Relaxed surfaces of Sr20As8O35 (P1)

Miller indices refer to the conventional cell with roughly a = 9.8 Å, b = 9.8 Å, c = 10.9 Å, alpha = 90.4°, beta = 90.0°, gamma = 89.8°. A slab's termination, or an adsorbate's site, needn't be the most stable one. Unless it was free, the lattice is the bulk crystal's, which may come from another functional.

A (100) slab (16 As, 70 O and 40 Sr atoms), relaxed in r2SCAN with the first 66 atoms held:
126
Lattice="9.9668 0 0 -0.0957 11.0191 0 0 0 34.6607" pbc="T T F"
Sr 3.761 8.225 12.079
O 6.021 1.763 12.569
O 1.091 3.623 12.718
Sr 4.132 0.327 13.753
O 8.284 2.678 13.812
Sr 3.658 5.225 13.816
O 1.479 6.547 13.8
O 5.356 7.12 13.788
O 2.18 9.332 13.803
O 6.107 9.879 13.792
As 6.581 2.639 13.879
O 1.107 1.087 13.984
O 6.093 4.263 14.025
Sr 8.586 0.225 14.126
As 1.589 2.721 14.054
O 3.289 2.692 14.078
As 0.87 8.182 14.142
As 6.686 8.231 14.142
Sr 9.168 4.992 14.154
O 6.144 1.678 15.209
O 1.057 3.607 15.381
O 1.016 8.145 15.893
O 6.527 8.281 15.893
Sr 1.484 10.538 16.187
Sr 6.127 5.838 16.278
Sr 4.157 2.731 16.423
O 8.704 5.817 16.374
O 8.862 10.638 16.418
O 3.766 5.194 16.469
O 3.82 0.266 16.583
Sr 1.439 5.801 16.686
Sr 6.095 10.603 16.663
Sr 8.753 8.221 17.035
O 6.119 3.653 17.625
As 1.461 2.687 18.565
O 3.227 2.737 18.699
O 0.341 7.169 18.745
O 1.175 9.888 18.722
Sr 9.088 0.228 18.815
Sr 8.667 5.228 18.79
O 6.52 6.611 18.767
O 7.2 9.386 18.76
O 6.057 1.143 18.944
O 8.287 2.665 19.022
As 6.588 2.763 18.981
Sr 3.566 0.37 19.141
O 1.134 4.353 19.071
Sr 4.128 4.968 19.143
As 1.719 8.223 19.079
As 5.891 8.235 19.125
O 1.125 1.63 19.946
O 6.079 3.725 20.26
O 1.589 8.27 20.831
O 6.042 8.209 20.872
Sr 1.178 5.813 21.209
Sr 6.439 10.675 21.193
Sr 9.204 2.694 21.347
O 3.755 5.836 21.354
O 3.807 10.627 21.376
O 8.88 0.218 21.516
O 8.78 5.168 21.489
Sr 6.458 5.829 21.604
Sr 1.192 10.601 21.577
Sr 3.811 8.231 22.004
O 6.071 1.769 22.495
O 1.141 3.629 22.643
O 5.996 3.521 7.68
As 1.248 2.768 8.68
O 8.263 2.232 8.821
As 6.618 2.635 8.943
O 2.966 2.982 8.874
O 0.282 7.178 8.903
Sr 8.567 5.438 8.953
O 7.246 9.302 8.991
O 1.283 9.868 8.957
Sr 9.014 10.93 8.963
O 6.414 6.554 9.106
Sr 4.407 4.872 9.158
As 1.639 8.181 9.219
Sr 3.45 0.585 9.295
O 5.801 1.199 9.316
As 5.939 8.226 9.287
O 0.561 4.109 9.561
O 1.025 1.463 9.888
O 6.593 3.764 10.25
O 1.585 8.192 10.985
O 5.942 8.274 11.048
Sr 9.062 2.751 11.249
Sr 6.366 10.729 11.227
Sr 1.195 5.735 11.273
O 3.81 5.75 11.434
O 3.687 10.684 11.48
O 8.837 0.192 11.601
Sr 1.152 10.581 11.64
O 8.763 5.303 11.707
Sr 6.423 5.843 11.697
Sr 4.12 0.39 23.615
Sr 3.76 5.14 23.613
O 8.322 2.644 23.77
As 6.619 2.693 23.788
O 6.232 4.353 23.812
O 5.447 7.16 23.775
O 2.128 9.28 23.783
Sr 8.65 0.194 23.947
O 1.176 1.059 23.858
O 1.579 6.458 23.887
O 6.095 9.96 23.873
As 1.631 2.698 23.964
O 3.33 2.705 24.011
Sr 9.18 4.984 23.98
As 0.905 8.082 24.204
As 6.716 8.311 24.19
O 6.085 1.963 25.234
O 1.112 3.454 25.384
Sr 6.151 5.833 26.037
O 8.625 5.976 26.027
O 1.149 8.098 25.99
O 6.456 8.294 25.972
Sr 1.477 10.559 26.05
O 3.864 5.039 26.137
O 8.884 10.4 26.109
O 3.815 0.323 26.173
Sr 3.967 2.683 26.429
Sr 1.611 5.71 26.403
Sr 6.028 10.675 26.376
Sr 8.784 8.174 26.854
